Relaxed surfaces of Zr6Br12Si (R-3)

Miller indices refer to the conventional cell with roughly a = 13.7 Å, c = 9.4 Å. A slab's termination, or an adsorbate's site, needn't be the most stable one. Unless it was free, the lattice is the bulk crystal's, which may come from another functional.

A (10-11) slab (12 Br, 1 Si and 6 Zr atoms), relaxed in r2SCAN+rVV10:
19
Lattice="8.5542 0 0 -2.5461 8.1665 0 0 0 21.9006" pbc="T T F"
Br 2.598 6.337 7.461
Br 5.235 3.423 8.051
Br 7.71 0.553 8.726
Zr 4.971 6.019 8.668
Br -0.827 6.022 9.298
Br 1.672 3.165 9.703
Zr 1.981 5.793 10.033
Br 4.297 0.461 10.408
Zr 4.193 3.386 10.581
Si 4.277 5.814 10.95
Zr 6.907 0.075 11.319
Br 6.803 2.999 11.492
Zr 6.573 5.835 11.868
Br 0.874 0.296 12.198
Br 0.827 5.606 12.603
Br 3.39 2.908 13.175
Zr 3.583 5.609 13.232
Br 5.866 0.038 13.849
Br 5.956 5.29 14.439

A (10-11) slab with H added as an adsorbate (12 Br, 1 H, 1 Si and 6 Zr atoms, net moment 1 μB), relaxed in r2SCAN+rVV10 with the first 10 atoms held:
20
Lattice="8.5542 0 0 -2.5461 8.1665 0 0 0 21.9006" pbc="T T F"
Br 2.598 6.337 6.211
Br 5.235 3.423 6.801
Zr 4.971 6.019 7.418
Br 7.71 0.553 7.476
Br -0.827 6.022 8.048
Br 1.672 3.165 8.453
Zr 1.981 5.793 8.783
Br 4.297 0.461 9.158
Zr 4.193 3.386 9.331
Si 4.277 5.814 9.7
Zr 6.873 0.065 10.025
Br 6.796 2.984 10.222
Zr 6.573 5.757 10.561
Br 0.831 0.225 10.93
Br 0.797 5.596 11.291
Br 3.356 2.838 11.853
Zr 3.484 5.522 12.052
Br 5.908 0.016 12.54
Br 5.943 5.326 13.116
H 2.874 5.324 13.803

A (10-11) slab with H added as an adsorbate (12 Br, 1 H, 1 Si and 6 Zr atoms, net moment 1 μB), relaxed in r2SCAN+rVV10 with the first 10 atoms held:
20
Lattice="8.5542 0 0 -2.5461 8.1665 0 0 0 21.9006" pbc="T T F"
Br 2.598 6.337 6.211
Br 5.235 3.423 6.801
Zr 4.971 6.019 7.418
Br 7.71 0.553 7.476
Br -0.827 6.022 8.048
Br 1.672 3.165 8.453
Zr 1.981 5.793 8.783
Br 4.297 0.461 9.158
Zr 4.193 3.386 9.331
Si 4.277 5.814 9.7
Zr 6.861 0.075 9.991
Br 6.845 2.962 10.103
Zr 6.573 5.71 10.799
Br 0.828 0.268 10.854
Br 0.866 5.58 11.331
Br 3.38 2.883 11.911
H 5.568 4.49 11.872
Zr 3.964 5.516 12.132
Br 5.929 0.009 12.529
Br 6.174 6.248 13.56

A (10-11) slab with H added as an adsorbate (12 Br, 1 H, 1 Si and 6 Zr atoms, net moment 1 μB), relaxed in HSE06+D4 with the first 10 atoms held:
20
Lattice="8.5542 0 0 -2.5461 8.1665 0 0 0 21.9006" pbc="T T F"
Br 2.598 6.337 6.211
Br 5.235 3.423 6.801
Zr 4.971 6.019 7.418
Br 7.71 0.553 7.476
Br -0.827 6.022 8.048
Br 1.672 3.165 8.453
Zr 1.981 5.793 8.783
Br 4.297 0.461 9.158
Zr 4.193 3.386 9.331
Si 4.277 5.814 9.7
Zr 6.859 0.056 10.006
Br 6.777 2.982 10.212
Zr 6.563 5.745 10.556
Br 0.802 0.201 10.926
Br 0.795 5.602 11.258
Br 3.346 2.842 11.833
Zr 3.479 5.517 12.033
Br 5.903 0.003 12.514
Br 5.927 5.314 13.096
H 2.868 5.308 13.775

A (10-11) slab (12 Br, 1 Si and 6 Zr atoms), relaxed in HSE06+D4 with the first 10 atoms held:
19
Lattice="8.5542 0 0 -2.5461 8.1665 0 0 0 21.9006" pbc="T T F"
Br 2.598 6.337 6.211
Br 5.235 3.423 6.801
Zr 4.971 6.019 7.418
Br 7.71 0.553 7.476
Br -0.827 6.022 8.048
Br 1.672 3.165 8.453
Zr 1.981 5.793 8.783
Br 4.297 0.461 9.158
Zr 4.193 3.386 9.331
Si 4.277 5.814 9.7
Zr 6.902 0.06 10.049
Br 6.779 2.988 10.23
Zr 6.562 5.831 10.608
Br 0.849 0.277 10.95
Br 0.826 5.623 11.321
Br 3.382 2.916 11.904
Zr 3.59 5.608 11.968
Br 5.869 0.029 12.569
Br 5.95 5.259 13.16
